Relaxed structures from a DFT study of interstitial H near the interface of SiO2 on Si(001) under 1.5% biaxial compression

They can include metastable forms and reference structures, such as a clean host or a free molecule. Learned potentials proposed many of the starting structures, and made any amorphous part.

A periodic cell (H7O69Si133, charge -1), relaxed in HSE06:
209
Lattice="10.7253 0 0 0 10.7253 0 0.5164 0.1638 30.357" pbc="T T T"
O 2.808 8.074 0.193
O 8.225 2.685 0.284
Si 4.375 4.069 0.613
Si 1.661 6.99 0.637
Si 1.28 1.273 0.733
Si 3.917 9.192 0.653
Si 7.167 1.546 0.809
Si 7.36 7.256 0.808
Si 9.027 8.962 0.789
Si 9.347 3.731 0.866
Si 2.81 5.325 1.879
Si 2.81 0.042 2.002
Si 8.235 5.441 2.018
Si 0.119 8.086 2.015
Si 5.519 8.089 1.992
Si 5.607 2.746 2.08
Si 8.201 10.685 2.149
Si 0.067 2.568 2.233
Si 4.177 6.658 3.31
Si 4.184 1.377 3.37
Si 1.499 4.027 3.369
Si 6.904 4.105 3.444
Si 9.597 6.696 3.436
Si 1.463 9.431 3.395
Si 6.758 9.423 3.466
Si 9.505 1.243 3.587
Si 2.831 8.029 4.691
Si 5.463 0.048 4.822
Si 2.836 2.7 4.755
Si 8.181 2.699 4.822
Si 0.187 5.35 4.797
Si 5.497 5.39 4.779
Si 8.176 8.047 4.753
Si 0.17 10.678 4.885
Si 4.168 4.036 6.146
Si 1.518 6.717 6.136
Si 4.126 9.375 6.13
Si 1.503 1.359 6.165
Si 6.825 1.374 6.184
Si 9.555 4.016 6.168
Si 6.844 6.723 6.154
Si 9.503 9.35 6.186
Si 0.15 2.673 7.547
Si 5.492 2.707 7.539
Si 2.837 5.377 7.526
Si 8.188 5.359 7.509
Si 0.143 8.018 7.519
Si 5.488 8.064 7.516
Si 2.811 10.717 7.524
Si 8.175 10.735 7.531
Si 9.517 1.339 8.921
Si 4.147 1.352 8.878
Si 1.497 4.022 8.894
Si 6.853 4.032 8.904
Si 4.168 6.718 8.914
Si 9.534 6.68 8.887
Si 1.459 9.379 8.893
Si 6.818 9.408 8.898
Si 8.169 8.028 10.217
Si 2.834 2.685 10.27
Si 8.171 2.686 10.294
Si 10.869 5.338 10.257
Si 5.519 5.369 10.274
Si 2.802 8.056 10.276
Si 10.856 10.709 10.279
Si 5.474 10.767 10.258
Si 1.494 1.334 11.626
Si 4.186 4.023 11.65
Si 1.482 6.663 11.634
Si 6.863 6.709 11.639
Si 4.131 9.441 11.627
Si 9.48 9.35 11.606
Si 6.779 1.377 11.666
Si 9.537 4.022 11.654
Si 5.496 8.092 12.929
Si 8.093 10.674 12.94
Si 10.891 2.664 12.988
Si 2.866 5.36 13.019
Si 8.198 5.363 13.032
Si 10.786 7.955 12.951
Si 5.478 2.727 13.113
Si 2.809 10.757 13.056
Si 9.452 1.295 14.219
Si 1.408 9.293 14.245
Si 4.217 6.785 14.336
Si 1.538 3.983 14.367
Si 6.78 9.37 14.387
Si 4.131 1.372 14.506
Si 6.862 4.101 14.472
Si 9.505 6.681 14.461
Si 10.721 10.577 15.536
Si 8.236 2.637 15.684
Si 10.927 5.307 15.726
Si 2.772 8.061 15.652
Si 5.684 5.68 15.786
Si 8.116 8.05 15.787
Si 5.481 10.714 15.812
Si 2.989 2.898 15.902
O 1.063 0.828 16.3
Si 9.959 3.584 16.935
Si 4.158 4.54 16.998
Si 1.756 6.476 17.028
Si 7.127 1.119 17.071
Si 3.917 9.493 17.065
Si 9.264 9.585 17.053
Si 0.81 1.952 17.44
O 2.321 2.554 17.413
Si 6.779 7.026 17.42
O 2.971 5.524 17.552
O 8.216 10.732 17.573
H 2.998 10.448 17.734
O 4.927 3.937 18.285
H 9.586 3.988 18.295
O 6.593 1.908 18.383
O 1.087 7.121 18.352
O 9.843 8.852 18.387
Si 5.254 8.414 18.604
O 11.008 1.207 18.767
Si 6.207 3.331 19.042
O 7.478 4.333 18.974
O 9.433 6.305 19.082
Si 10.472 7.552 19.13
Si 7.859 5.899 19.245
O 5.875 9.695 19.435
O 4.63 7.416 19.743
Si 10.732 1.227 20.366
O 5.769 3.117 20.556
O 10.886 7.976 20.621
O 9.152 1.213 20.756
O 7.501 6.196 20.781
O 4.508 0.843 20.877
O 0.657 2.59 20.886
Si 5.503 10.302 20.904
O 0.662 10.595 20.962
O 3.205 3.052 21.232
Si 4.636 2.364 21.423
Si 4.447 7.579 21.363
Si 10.709 9.257 21.598
O 6.855 10.823 21.581
O 1.459 4.933 21.744
O 2.937 7.17 21.736
O 4.752 9.13 21.721
O 9.114 9.52 21.708
Si 8.422 0.243 21.85
Si 1.727 3.33 21.831
O 5.454 6.664 22.201
Si 6.959 6.071 22.322
Si 2.236 6.031 22.646
O 6.845 4.521 22.802
O 5.157 2.464 22.945
O 0.632 9.013 23.029
O 8.64 0.811 23.334
O 1.514 2.703 23.299
O 7.896 6.886 23.306
O 3.402 5.198 23.399
Si 6.127 3.466 23.789
O 1.304 6.649 23.78
H 1.894 3.125 24.074
Si 0.492 7.968 24.273
O 7.191 2.578 24.596
O 9.75 7.605 24.626
Si 7.982 1.186 24.759
O 5.239 4.222 24.904
Si 3.861 5.039 24.929
Si 8.196 7.019 24.987
H 6.771 6.578 25.274
O 6.977 10.75 25.265
O 1.267 8.637 25.518
O 2.689 4.13 25.604
O 4.001 6.465 25.642
O 9.193 1.414 25.802
O 8.813 5.645 25.788
O 7.963 8.402 25.975
O 5.353 8.764 26.075
Si 6.819 9.459 26.249
H 2.758 10.543 26.221
O 0.737 2.629 26.488
Si 4.469 7.574 26.719
Si 2.064 9.346 26.71
Si 2.005 3.514 26.922
Si 9.973 2.187 26.969
Si 8.87 5.129 27.28
O 3.138 8.281 27.314
O 9.195 3.533 27.398
O 3.069 2.559 27.671
O 5.202 4.127 27.742
O 6.88 10.049 27.777
O 1.631 4.72 27.92
O 5.249 6.793 27.915
O 1.05 9.793 27.897
O 5.336 1.442 28.088
O 7.494 5.373 28.1
O 10.027 5.947 28.111
O 10.135 1.149 28.209
Si 4.509 2.794 28.341
Si 5.932 5.421 28.409
Si 6.1 0.23 28.837
Si 0.596 5.447 28.912
Si 10.834 10.596 28.911
O 9.753 9.58 29.576
O 1.391 6.637 29.662
H 7.605 7.174 29.736
O 5.043 10.049 29.671
O 7.128 0.908 29.876
O 4.361 3.077 29.936
O 10.836 4.375 30.019
O 5.713 5.301 30.033
O 0.941 0.359 30.214
H 2.339 2.413 30.15

A periodic cell (H12O138Si266), relaxed in HSE06:
416
Lattice="10.7253 10.7253 0 -10.7253 10.7253 0 0.5164 0.1638 30.357" pbc="T T T"
O -7.943 8.058 0.163
O 2.783 8.058 0.163
O -2.531 2.662 0.259
O -2.531 13.387 0.259
Si 1.635 6.976 0.62
Si -6.829 9.172 0.637
Si 3.896 9.172 0.637
Si -6.36 14.762 0.623
Si 4.365 14.762 0.623
Si 1.635 17.701 0.62
Si 1.274 1.28 0.73
Si 1.274 12.006 0.73
Si -1.418 3.723 0.837
Si -3.386 7.247 0.809
Si -1.716 8.956 0.789
Si -3.576 12.239 0.797
Si 7.15 12.239 0.797
Si -1.418 14.449 0.837
Si -3.386 17.972 0.809
Si -1.716 19.681 0.789
Si 2.792 5.311 1.865
Si 2.792 16.036 1.865
Si -2.514 5.426 2.015
Si -5.228 8.08 1.988
Si 0.102 8.076 2.007
Si 5.498 8.08 1.988
Si -7.926 10.758 1.989
Si 2.799 10.758 1.989
Si -2.514 16.152 2.015
Si 0.102 18.801 2.007
Si -5.128 13.44 2.082
Si 5.597 13.44 2.082
Si 0.05 2.579 2.209
Si -2.536 10.673 2.152
Si 8.189 10.673 2.152
Si 0.05 13.304 2.209
Si -6.567 6.647 3.299
Si 4.159 6.646 3.299
Si 1.481 4.022 3.36
Si -3.84 4.09 3.44
Si -1.144 6.684 3.427
Si -9.276 9.424 3.381
Si 1.449 9.424 3.381
Si -6.558 12.085 3.369
Si 4.168 12.085 3.369
Si 1.481 14.747 3.36
Si -3.84 14.815 3.44
Si -1.144 17.409 3.427
Si -3.985 9.415 3.463
Si 6.74 9.415 3.463
Si -1.229 11.974 3.571
Si 9.496 11.974 3.571
Si -7.908 8.023 4.687
Si 2.817 8.023 4.687
Si -2.555 2.693 4.821
Si 0.175 5.345 4.793
Si -5.245 5.382 4.775
Si -2.562 8.038 4.75
Si -5.275 10.765 4.825
Si 5.45 10.765 4.825
Si -7.905 13.417 4.75
Si -2.555 13.419 4.821
Si 2.82 13.417 4.75
Si -5.245 16.107 4.775
Si 0.175 16.07 4.793
Si -2.562 18.763 4.75
Si -10.567 10.677 4.871
Si 0.158 10.677 4.871
Si -3.894 6.714 6.15
Si 1.507 6.711 6.132
Si -6.611 9.367 6.127
Si 4.115 9.367 6.127
Si -6.571 14.754 6.141
Si 4.154 14.754 6.141
Si -3.894 17.439 6.15
Si 1.507 17.436 6.132
Si -1.18 4.01 6.165
Si -1.231 9.348 6.176
Si -9.235 12.076 6.161
Si -3.911 12.093 6.181
Si 1.49 12.076 6.161
Si 6.815 12.093 6.181
Si -1.18 14.736 6.165
Si -1.231 20.074 6.176
Si 0.142 2.67 7.547
Si -2.545 5.354 7.509
Si 2.828 5.374 7.526
Si 0.135 8.017 7.516
Si -5.246 8.059 7.516
Si 5.48 8.059 7.516
Si -7.923 10.713 7.523
Si -2.557 10.731 7.53
Si 2.802 10.713 7.523
Si 8.168 10.731 7.53
Si -5.242 13.43 7.539
Si 0.142 13.395 7.547
Si 5.483 13.43 7.539
Si -2.545 16.08 7.509
Si 2.828 16.099 7.526
Si 0.135 18.742 7.516
Si 1.489 4.019 8.893
Si -1.197 6.678 8.884
Si 4.161 6.715 8.914
Si -3.915 9.404 8.896
Si 1.452 9.376 8.893
Si 6.81 9.404 8.896
Si -6.585 12.073 8.876
Si -1.216 12.062 8.92
Si 4.14 12.073 8.876
Si 9.509 12.062 8.92
Si 1.489 14.744 8.893
Si -3.879 14.754 8.904
Si 6.846 14.754 8.904
Si -1.197 17.403 8.884
Si 4.161 17.44 8.914
Si 1.452 20.101 8.893
Si -2.56 8.027 10.218
Si -2.56 18.752 10.218
Si 0.142 5.339 10.262
Si 2.798 8.056 10.282
Si 0.126 10.71 10.281
Si -5.256 10.766 10.261
Si 5.469 10.766 10.261
Si -7.895 13.409 10.271
Si -2.559 13.41 10.301
Si 2.83 13.409 10.271
Si 8.166 13.41 10.301
Si -5.21 16.095 10.278
Si 0.142 16.065 10.262
Si 5.516 16.095 10.278
Si 2.799 18.781 10.282
Si 0.126 21.435 10.281
Si -3.863 6.71 11.642
Si 1.482 6.664 11.641
Si -6.597 9.441 11.633
Si -1.25 9.352 11.605
Si 4.129 9.441 11.633
Si 9.476 9.352 11.605
Si -9.233 12.058 11.627
Si 1.492 12.058 11.627
Si -6.543 14.747 11.649
Si 4.182 14.747 11.649
Si -3.863 17.435 11.642
Si 1.482 17.389 11.641
Si -1.191 4.023 11.658
Si -3.953 12.101 11.671
Si 6.772 12.101 11.671
Si -1.191 14.749 11.658
Si -5.226 8.095 12.942
Si 5.499 8.095 12.942
Si -2.637 10.671 12.947
Si 8.088 10.671 12.947
Si 0.167 2.664 12.992
Si -2.528 5.367 13.038
Si 2.871 5.36 13.03
Si 0.063 7.965 12.955
Si 0.167 13.389 12.992
Si -2.528 16.093 13.038
Si 2.871 16.085 13.03
Si 0.063 18.69 12.955
Si -7.917 10.761 13.063
Si 2.808 10.761 13.063
Si -5.254 13.457 13.121
Si 5.471 13.457 13.121
Si -1.273 12.016 14.216
Si 9.452 12.016 14.216
Si 4.228 6.783 14.348
Si 1.412 9.299 14.252
Si 4.228 17.508 14.348
Si 1.412 20.024 14.252
Si 1.543 3.981 14.374
Si -3.946 9.374 14.406
Si 6.779 9.374 14.406
Si 1.543 14.706 14.374
Si -1.219 6.692 14.461
Si -6.598 12.103 14.517
Si 4.128 12.103 14.517
Si -3.864 14.828 14.474
Si 6.861 14.828 14.474
Si -1.219 17.417 14.461
Si 0.004 10.589 15.544
Si 10.729 10.589 15.544
Si 0.208 5.319 15.721
Si 2.78 8.065 15.657
Si -2.489 13.36 15.676
Si 8.237 13.36 15.676
Si 0.208 16.045 15.721
Si 2.78 18.79 15.657
Si -5.024 5.683 15.812
Si 5.701 5.683 15.812
Si -2.597 8.058 15.81
Si 8.128 8.058 15.81
Si -5.241 10.73 15.834
Si 5.485 10.73 15.834
Si 2.996 2.908 15.919
Si 2.996 13.633 15.919
O 1.064 0.874 16.276
O 1.065 11.599 16.276
Si -0.785 3.613 16.924
Si -0.785 14.338 16.924
Si 4.17 4.55 17.023
Si 1.765 6.479 17.024
Si 4.17 15.275 17.023
Si 1.765 17.204 17.024
Si -6.807 9.498 17.072
Si 3.918 9.498 17.072
Si -1.454 9.605 17.072
Si 9.271 9.605 17.072
Si -3.59 11.864 17.089
Si 7.135 11.864 17.089
Si 0.799 1.992 17.418
O 2.315 2.578 17.433
Si 0.799 12.717 17.418
O 2.315 13.303 17.433
Si -3.919 7.026 17.461
Si 6.806 7.026 17.461
O 2.976 5.532 17.57
O -2.508 10.746 17.598
O 8.218 10.746 17.598
O 2.976 16.258 17.57
H -7.727 10.44 17.762
H 2.998 10.44 17.762
H -1.198 4.009 18.277
O 1.092 7.131 18.348
O -5.788 14.692 18.327
H -1.198 14.734 18.277
O 4.938 14.692 18.327
O 1.092 17.856 18.348
O -0.884 8.869 18.418
O -4.098 12.675 18.407
O 6.627 12.675 18.407
O -0.884 19.594 18.418
Si -5.466 8.41 18.599
Si 5.26 8.41 18.599
O 0.255 1.232 18.736
O 0.255 11.957 18.736
O -3.263 4.369 19.136
O -1.272 6.32 19.148
Si -0.234 7.567 19.134
Si -4.522 14.071 19.091
Si 6.204 14.071 19.091
O -3.263 15.095 19.136
O -1.272 17.045 19.148
Si -0.234 18.292 19.134
Si -2.845 5.93 19.344
Si -2.845 16.656 19.344
O -4.863 9.685 19.463
O 5.862 9.685 19.463
O -6.076 7.393 19.743
O 4.649 7.393 19.743
Si -0.016 1.246 20.323
Si -0.016 11.971 20.323
O 0.208 7.995 20.625
O -4.996 13.806 20.594
O 5.729 13.806 20.594
O 0.208 18.72 20.625
O -1.592 11.905 20.73
O 9.134 11.905 20.73
O 0.599 2.614 20.878
O -3.1 6.248 20.93
Si -5.214 10.257 20.942
Si 5.511 10.257 20.942
O -10.041 10.636 20.918
O 0.685 10.636 20.918
O 0.599 13.339 20.878
O -3.1 16.973 20.93
O -6.219 11.515 20.97
O 4.506 11.515 20.97
O 3.162 2.993 21.275
O 3.162 13.718 21.275
Si -6.268 7.533 21.351
Si 4.458 7.533 21.351
Si -6.121 13.053 21.462
Si 4.605 13.053 21.462
Si 0.051 9.295 21.565
O -3.85 10.753 21.62
O 6.875 10.753 21.62
Si 0.051 20.02 21.565
O 2.945 7.134 21.73
O 2.945 17.86 21.73
Si 1.679 3.303 21.841
O 1.439 4.914 21.767
O -5.93 9.061 21.765
O 4.795 9.061 21.765
O -1.541 9.519 21.782
O 9.184 9.519 21.782
Si 1.68 14.029 21.841
O 1.439 15.64 21.767
Si -2.285 10.951 21.851
Si 8.44 10.951 21.851
O -5.296 6.562 22.188
O 5.429 6.562 22.188
Si -3.794 6.019 22.381
Si -3.794 16.744 22.381
Si 2.249 6.001 22.639
Si 2.249 16.726 22.639
O -3.813 4.466 22.845
O -3.813 15.191 22.845
O 0.775 9.075 22.977
O -5.603 13.197 22.991
O 5.122 13.197 22.991
O 0.775 19.8 22.977
O 1.426 2.687 23.308
O -2.078 11.571 23.32
O 8.647 11.571 23.32
O 1.427 13.412 23.308
O 3.392 5.163 23.414
O 3.392 15.888 23.414
O -3.093 6.857 23.577
O -3.093 17.583 23.577
O 1.332 6.665 23.779
Si -4.598 14.159 23.821
Si 6.127 14.159 23.821
O 1.332 17.391 23.779
H 1.869 3.061 24.074
H 1.869 13.786 24.074
Si 0.657 8.06 24.218
Si 0.657 18.786 24.218
O -0.869 7.755 24.555
O -0.869 18.48 24.555
O -3.588 13.231 24.659
O 7.138 13.231 24.659
Si -2.74 11.865 24.755
Si 7.985 11.865 24.755
Si 3.857 5.015 24.941
Si -2.273 7.114 24.947
O -5.437 15.011 24.911
O 5.288 15.011 24.911
Si 3.857 15.74 24.941
Si -2.273 17.84 24.947
O -3.687 10.623 25.209
O 7.038 10.623 25.209
O 1.359 8.715 25.49
O 1.359 19.44 25.49
O 2.716 4.077 25.613
O 3.971 6.45 25.649
O 2.716 14.802 25.613
O 3.971 17.175 25.649
O -2.082 5.714 25.75
O -2.082 16.439 25.75
O -1.535 12.081 25.803
O 9.191 12.081 25.803
O -2.971 8.18 25.945
O 7.754 8.18 25.945
O -5.459 8.737 26.064
O 5.266 8.737 26.064
Si -3.986 9.401 26.229
Si 6.739 9.401 26.229
H -7.882 10.562 26.341
H 2.843 10.562 26.341
O 0.736 2.605 26.483
O 0.736 13.331 26.483
Si -6.322 7.545 26.753
Si 4.403 7.545 26.753
Si -8.64 9.382 26.763
Si 2.085 9.382 26.763
Si -0.761 2.174 26.947
Si 2.012 3.476 26.932
Si -0.761 12.899 26.947
Si 2.012 14.201 26.932
Si -1.889 5.133 27.248
Si -1.889 15.858 27.248
O -1.561 3.547 27.259
O -1.561 14.272 27.259
O 3.087 8.247 27.37
O 3.087 18.972 27.37
O -3.863 9.992 27.738
O 6.862 9.992 27.738
O -7.654 13.244 27.677
O 3.072 13.244 27.677
O -5.521 14.818 27.734
O 5.204 14.818 27.734
O 1.632 4.695 27.91
O -5.477 6.76 27.892
O 5.248 6.76 27.892
O 0.987 9.816 27.863
O 1.632 15.42 27.91
O 0.987 20.541 27.863
O -0.674 5.949 27.966
O -0.674 16.675 27.966
O -3.243 5.363 28.082
O -5.378 12.129 28.057
O 5.348 12.129 28.057
O -3.243 16.089 28.082
O -0.624 11.904 28.219
O 10.101 11.904 28.219
Si -6.206 13.477 28.342
Si 4.519 13.477 28.342
Si -4.809 16.112 28.421
Si 5.916 16.112 28.421
Si -4.629 10.912 28.825
Si 6.096 10.912 28.825
Si 0.574 5.442 28.869
Si 0.076 10.617 28.919
Si 10.801 10.617 28.919
Si 0.574 16.168 28.869
O 1.355 6.625 29.634
O -0.997 9.591 29.569
O 9.729 9.591 29.569
O -5.695 10.004 29.634
O 5.03 10.004 29.634
O 1.355 17.351 29.634
H -3.144 7.167 29.735
H -3.144 17.893 29.735
O -0.004 4.384 29.932
O -3.595 11.587 29.851
O 7.13 11.587 29.851
O -6.345 13.762 29.93
O 4.38 13.762 29.93
O -0.004 15.109 29.932
O -5.021 15.996 30.03
O 5.705 15.996 30.03
H 2.329 2.422 30.143
H 2.329 13.147 30.143
O -9.785 11.095 30.192
O 0.941 11.095 30.192
